Relaxed structures: Fm-3m RbCl(110) on I41/amd HfSiO4(100)

4 cells of RbCl(110) on 3 of HfSiO4(100), with [001] along [010]; the film is strained by +0.1% and −3.5% in the plane and +2.4% along its normal. The learned potential PET-MAD placed the film on the substrate, for up to three pairs of terminations. DFT then relaxed up to 6 Å on each side of the interface, with the rest of the substrate held and the rest of the film rigid, and the same atoms of each slab alone.

The interface (32 Cl, 36 Hf, 144 O, 32 Rb and 36 Si atoms), relaxed in r2SCAN+rVV10:
280
Lattice="0 6.557 0 -17.8875 0 0 0 0 51.2" pbc="T T F"
O -12.177 0.001 6.894
O -6.214 0.001 6.894
O -0.252 0.001 6.894
O -13.166 3.277 6.894
O -7.203 3.277 6.894
O -1.241 3.277 6.894
O -14.525 1.182 7.948
O -8.563 1.182 7.948
O -2.6 1.182 7.948
O -16.778 2.094 7.946
O -10.816 2.094 7.946
O -4.853 2.094 7.946
O -16.779 4.462 7.945
O -10.817 4.462 7.945
O -4.854 4.462 7.945
O -14.526 5.371 7.946
O -8.564 5.371 7.946
O -2.601 5.371 7.946
Si -11.962 3.277 7.951
Si -5.999 3.277 7.951
Si -0.037 3.277 7.951
Si -13.38 6.555 7.951
Si -7.418 6.555 7.951
Si -1.455 6.555 7.951
Hf -14.837 3.277 8.128
Hf -8.875 3.277 8.128
Hf -2.912 3.277 8.128
Hf -16.468 6.556 8.128
Hf -10.506 6.556 8.128
Hf -4.543 6.556 8.128
O -12.94 3.279 9.3
O -6.978 3.279 9.3
O -1.015 3.279 9.3
O -12.4 6.555 9.3
O -6.438 6.555 9.3
O -0.475 6.555 9.3
O -15.3 3.279 10.147
O -9.338 3.279 10.147
O -3.375 3.279 10.147
O -16.005 6.555 10.148
O -10.043 6.555 10.148
O -4.08 6.555 10.148
Hf -11.947 0 11.351
Hf -5.984 0 11.351
Hf -0.022 0 11.351
O -13.844 1.214 11.363
O -7.882 1.214 11.363
O -1.919 1.214 11.363
O -17.46 2.063 11.363
O -11.498 2.063 11.363
O -5.535 2.063 11.363
Si -16.388 3.277 11.36
Hf -13.394 3.279 11.351
Si -10.425 3.277 11.36
Hf -7.432 3.279 11.351
Si -4.463 3.277 11.36
Hf -1.469 3.279 11.351
O -17.459 4.492 11.364
O -11.497 4.492 11.364
O -5.534 4.492 11.364
O -13.844 5.342 11.363
O -7.881 5.342 11.363
O -1.919 5.342 11.363
Si -14.916 6.556 11.359
Si -8.953 6.556 11.359
Si -2.991 6.556 11.359
O -15.983 0 12.575
O -10.021 0 12.575
O -4.058 0 12.575
O -15.32 3.279 12.575
O -9.358 3.279 12.575
O -3.395 3.279 12.575
O -12.339 0 13.427
O -6.376 0 13.427
O -0.414 0 13.427
O -13.002 3.279 13.427
O -7.039 3.279 13.427
O -1.077 3.279 13.427
Hf -16.397 0 14.64
Si -13.416 0 14.64
Hf -10.434 0 14.64
Si -7.453 0 14.64
Hf -4.472 0 14.64
Si -1.491 0 14.64
O -14.492 1.213 14.64
O -8.53 1.213 14.64
O -2.567 1.213 14.64
O -16.811 2.065 14.64
O -10.848 2.065 14.64
O -4.886 2.065 14.64
Hf -14.906 3.279 14.64
Si -11.925 3.279 14.64
Hf -8.944 3.279 14.64
Si -5.963 3.279 14.64
Hf -2.981 3.279 14.64
Si 0 3.279 14.64
O -16.811 4.492 14.64
O -10.848 4.492 14.64
O -4.886 4.492 14.64
O -14.492 5.344 14.64
O -8.53 5.344 14.64
O -2.567 5.344 14.64
O -12.339 0 15.853
O -6.376 0 15.853
O -0.414 0 15.853
O -13.002 3.279 15.853
O -7.039 3.279 15.853
O -1.077 3.279 15.853
O -15.983 0 16.705
O -10.021 0 16.705
O -4.058 0 16.705
O -15.32 3.279 16.705
O -9.358 3.279 16.705
O -3.395 3.279 16.705
Si -14.906 0 17.918
Hf -11.925 0 17.918
Si -8.944 0 17.918
Hf -5.963 0 17.918
Si -2.981 0 17.918
Hf 0 0 17.918
O -13.83 1.213 17.918
O -7.867 1.213 17.918
O -1.904 1.213 17.918
O -17.474 2.065 17.918
O -11.511 2.065 17.918
O -5.549 2.065 17.918
Si -16.397 3.279 17.918
Hf -13.416 3.279 17.918
Si -10.434 3.279 17.918
Hf -7.453 3.279 17.918
Si -4.472 3.279 17.918
Hf -1.491 3.279 17.918
O -17.474 4.492 17.918
O -11.511 4.492 17.918
O -5.549 4.492 17.918
O -13.83 5.344 17.918
O -7.867 5.344 17.918
O -1.904 5.344 17.918
O -15.983 0 19.132
O -10.021 0 19.132
O -4.058 0 19.132
O -15.32 3.279 19.132
O -9.358 3.279 19.132
O -3.395 3.279 19.132
O -12.339 0 19.983
O -6.376 0 19.983
O -0.414 0 19.983
O -13.002 3.279 19.983
O -7.039 3.279 19.983
O -1.077 3.279 19.983
Hf -16.384 0.002 21.184
Si -13.421 0.003 21.182
Hf -10.427 0.001 21.194
Si -1.503 0 21.172
O -14.497 1.212 21.18
O -8.526 1.215 21.18
O -2.571 1.213 21.181
O -16.84 2.061 21.21
O -10.871 2.065 21.208
O -4.907 2.062 21.219
Hf -14.922 3.279 21.215
Si -11.952 3.279 21.222
Hf -8.963 3.279 21.206
Si -5.989 3.277 21.223
Hf -3.003 3.277 21.213
Si -0.026 3.279 21.222
O -16.84 4.499 21.218
O -10.876 4.497 21.211
O -4.905 4.491 21.216
O -14.494 5.347 21.19
O -8.529 5.34 21.175
O -2.569 5.342 21.183
Si -7.467 6.555 21.171
Hf -4.462 6.555 21.186
O -12.345 0.018 22.403
O -0.435 0.006 22.4
O -13.053 3.275 22.423
O -7.075 3.279 22.433
O -1.121 3.273 22.434
O -6.38 6.546 22.389
O -9.39 3.277 23.239
O -9.954 6.552 23.239
O -15.951 0.019 23.252
O -15.38 3.258 23.258
O -3.421 3.283 23.282
O -4.002 6.554 23.26
O -11.583 2.086 24.445
O -11.54 4.502 24.425
Hf -17.874 6.551 24.369
Hf -11.91 6.556 24.399
Hf -5.951 6.55 24.361
O -17.555 2.074 24.51
O -5.585 2.061 24.468
Si -16.429 3.271 24.526
Hf -13.5 3.284 24.54
Si -10.459 3.279 24.496
Hf -7.547 3.267 24.536
Si -4.491 3.273 24.542
Hf -1.576 3.283 24.536
O -17.539 4.479 24.464
O -5.597 4.48 24.495
Si -9.02 0 24.592
O -7.844 1.159 24.644
O -13.854 5.363 24.58
Si -14.988 6.542 24.587
Si -3.073 6.554 24.616
O -13.847 1.166 24.705
O -1.918 1.175 24.706
O -7.873 5.371 24.67
O -1.913 5.382 24.68
O -10.233 0.073 25.644
O -9.338 3.22 25.636
O -15.331 3.257 25.681
O -3.381 3.274 25.703
O -16.199 6.543 25.667
O -4.272 6.545 25.698
Cl -12.756 3.447 27.001
Cl -6.766 3.183 27.126
Cl -0.793 3.402 27.215
Rb -1.569 0.199 27.728
Rb -15.009 1.408 27.769
Rb -6.834 6.46 27.782
Rb -10.15 1.818 27.963
Rb -3.885 3.424 28.521
Cl -9.917 5.174 28.457
Cl -4.005 0.206 29.628
Cl -17.166 0.597 30.042
Cl -12.733 1.09 30.135
Rb -12.405 4.384 30.132
Rb -17.083 3.9 30.223
Cl -7.997 0.99 30.394
Rb -7.934 4.11 30.404
Rb -14.749 0.697 32.534
Rb -10.277 0.697 32.534
Rb -5.805 0.697 32.534
Rb -1.333 0.697 32.534
Cl -14.749 3.975 32.534
Cl -10.277 3.975 32.534
Cl -5.805 3.975 32.534
Cl -1.333 3.975 32.534
Cl -16.985 0.697 34.906
Cl -12.513 0.697 34.906
Cl -8.041 0.697 34.906
Cl -3.569 0.697 34.906
Rb -16.985 3.975 34.906
Rb -12.513 3.975 34.906
Rb -8.041 3.975 34.906
Rb -3.569 3.975 34.906
Rb -14.749 0.697 37.277
Rb -10.277 0.697 37.277
Rb -5.805 0.697 37.277
Rb -1.333 0.697 37.277
Cl -14.749 3.975 37.277
Cl -10.277 3.975 37.277
Cl -5.805 3.975 37.277
Cl -1.333 3.975 37.277
Cl -16.985 0.697 39.648
Cl -12.513 0.697 39.648
Cl -8.041 0.697 39.648
Cl -3.569 0.697 39.648
Rb -16.985 3.975 39.648
Rb -12.513 3.975 39.648
Rb -8.041 3.975 39.648
Rb -3.569 3.975 39.648
Rb -14.744 0.702 42.046
Rb -10.272 0.702 42.046
Rb -5.8 0.702 42.046
Rb -1.328 0.702 42.046
Cl -14.752 3.979 42.071
Cl -10.281 3.979 42.071
Cl -5.809 3.979 42.071
Cl -1.337 3.979 42.071
Cl -16.976 0.694 44.333
Cl -12.504 0.694 44.333
Cl -8.032 0.694 44.333
Cl -3.56 0.694 44.333
Rb -16.991 3.974 44.325
Rb -12.519 3.974 44.325
Rb -8.047 3.974 44.325
Rb -3.575 3.974 44.325

The strained slab of Fm-3m RbCl(110) alone (32 Cl and 32 Rb atoms), relaxed in r2SCAN+rVV10:
64
Lattice="0 6.557 0 -17.8875 0 0 0 0 30.24" pbc="T T F"
Rb -14.773 0.691 6.898
Rb -10.298 0.695 6.9
Rb -5.831 0.672 6.899
Rb -1.35 0.683 6.899
Cl -14.76 3.967 6.873
Cl -10.288 3.972 6.874
Cl -5.82 3.951 6.873
Cl -1.345 3.958 6.872
Cl -17.004 0.683 9.16
Cl -12.534 0.693 9.158
Cl -8.061 0.684 9.158
Cl -3.588 0.683 9.154
Rb -17.001 3.96 9.16
Rb -12.53 3.972 9.158
Rb -8.058 3.964 9.163
Rb -3.587 3.961 9.154
Rb -14.767 0.686 11.569
Rb -10.295 0.686 11.569
Rb -5.823 0.686 11.569
Rb -1.351 0.686 11.569
Cl -14.767 3.964 11.569
Cl -10.295 3.964 11.569
Cl -5.823 3.964 11.569
Cl -1.351 3.964 11.569
Cl -17.003 0.686 13.94
Cl -12.531 0.686 13.94
Cl -8.059 0.686 13.94
Cl -3.587 0.686 13.94
Rb -17.003 3.964 13.94
Rb -12.531 3.964 13.94
Rb -8.059 3.964 13.94
Rb -3.587 3.964 13.94
Rb -14.767 0.686 16.312
Rb -10.295 0.686 16.312
Rb -5.823 0.686 16.312
Rb -1.351 0.686 16.312
Cl -14.767 3.964 16.312
Cl -10.295 3.964 16.312
Cl -5.823 3.964 16.312
Cl -1.351 3.964 16.312
Cl -17.003 0.686 18.683
Cl -12.531 0.686 18.683
Cl -8.059 0.686 18.683
Cl -3.587 0.686 18.683
Rb -17.003 3.964 18.683
Rb -12.531 3.964 18.683
Rb -8.059 3.964 18.683
Rb -3.587 3.964 18.683
Rb -14.762 0.69 21.08
Rb -10.29 0.69 21.08
Rb -5.818 0.69 21.08
Rb -1.346 0.69 21.08
Cl -14.771 3.967 21.105
Cl -10.299 3.967 21.105
Cl -5.827 3.967 21.105
Cl -1.355 3.967 21.105
Cl -16.994 0.683 23.368
Cl -12.522 0.683 23.368
Cl -8.05 0.683 23.368
Cl -3.578 0.683 23.368
Rb -17.009 3.963 23.36
Rb -12.537 3.963 23.36
Rb -8.065 3.963 23.36
Rb -3.594 3.963 23.36
